Relaxed structures: P63/mmc Ti2AlN(10-10) on F-43m CdSe(110)

2 cells of Ti2AlN(10-10) on 3 of CdSe(110), with [1-210] along [001]; the film is strained by +2.7% and −4.7% in the plane and +1.3% along its normal. The learned potential PET-MAD placed the film on the substrate, for up to three pairs of terminations. DFT then relaxed up to 6 Å on each side of the interface, with the rest of the substrate held and the rest of the film rigid, and the same atoms of each slab alone.

The strained slab of P63/mmc Ti2AlN(10-10) alone (20 Al, 20 N and 40 Ti atoms), relaxed in r2SCAN+rVV10:
80
Lattice="0 6.1109 0 -12.9632 0 0 0 0 26.88" pbc="T T F"
Al -3.703 2.215 6.697
Al -3.703 5.27 6.697
Ti -5.895 0.686 7.504
Ti -1.511 0.687 7.505
Ti -5.895 3.742 7.504
Ti -1.511 3.742 7.505
N -7.073 2.214 8.169
N -0.333 2.215 8.17
N -7.073 5.269 8.169
N -0.333 5.27 8.17
Ti -12.288 0.687 9.125
Ti -8.081 0.686 9.125
Ti -12.288 3.742 9.125
Ti -8.081 3.741 9.125
Al -3.703 0.686 9.157
Al -3.703 3.742 9.157
Ti -5.842 2.214 9.964
Ti -1.564 2.214 9.964
Ti -5.842 5.269 9.964
Ti -1.564 5.27 9.964
Al -10.184 2.214 10.053
Al -10.184 5.27 10.053
N -6.968 0.686 10.835
N -0.437 0.687 10.835
N -6.968 3.741 10.835
N -0.437 3.742 10.835
Ti -12.307 2.216 11.73
Ti -8.061 2.212 11.73
Al -3.703 2.214 11.685
Ti -12.307 5.271 11.73
Ti -8.061 5.267 11.73
Al -3.703 5.27 11.685
Al -10.184 0.686 12.567
Ti -5.826 0.688 12.551
Ti -1.579 0.685 12.551
Al -10.184 3.742 12.567
Ti -5.826 3.744 12.551
Ti -1.579 3.741 12.551
N -6.943 2.214 13.44
N -0.461 2.214 13.441
N -6.943 5.27 13.44
N -0.461 5.27 13.441
Ti -12.311 0.699 14.31
Ti -8.059 0.666 14.31
Al -3.703 0.69 14.317
Ti -8.059 3.721 14.31
Al -3.703 3.746 14.317
Ti -12.311 3.755 14.31
Al -10.184 2.212 15.201
Ti -5.832 2.212 15.152
Ti -1.574 2.213 15.151
Al -10.184 5.267 15.201
Ti -5.832 5.267 15.152
Ti -1.574 5.269 15.151
N -6.917 0.684 16.039
N -0.49 0.687 16.039
N -6.917 3.739 16.039
N -0.49 3.743 16.039
Al -3.702 2.219 16.816
Al -3.702 5.275 16.816
Ti -12.341 2.215 16.913
Ti -8.026 2.208 16.915
Ti -12.341 5.271 16.913
Ti -8.026 5.264 16.915
Al -10.183 0.685 17.72
Al -10.183 3.74 17.72
Ti -5.769 0.685 17.762
Ti -1.633 0.688 17.76
Ti -5.769 3.74 17.762
Ti -1.633 3.744 17.76
N -6.82 2.213 18.706
N -0.585 2.216 18.708
N -6.82 5.268 18.706
N -0.585 5.271 18.708
Ti -12.403 0.685 19.355
Ti -7.966 0.684 19.353
Ti -12.403 3.74 19.355
Ti -7.966 3.74 19.353
Al -10.187 2.212 20.095
Al -10.187 5.268 20.095
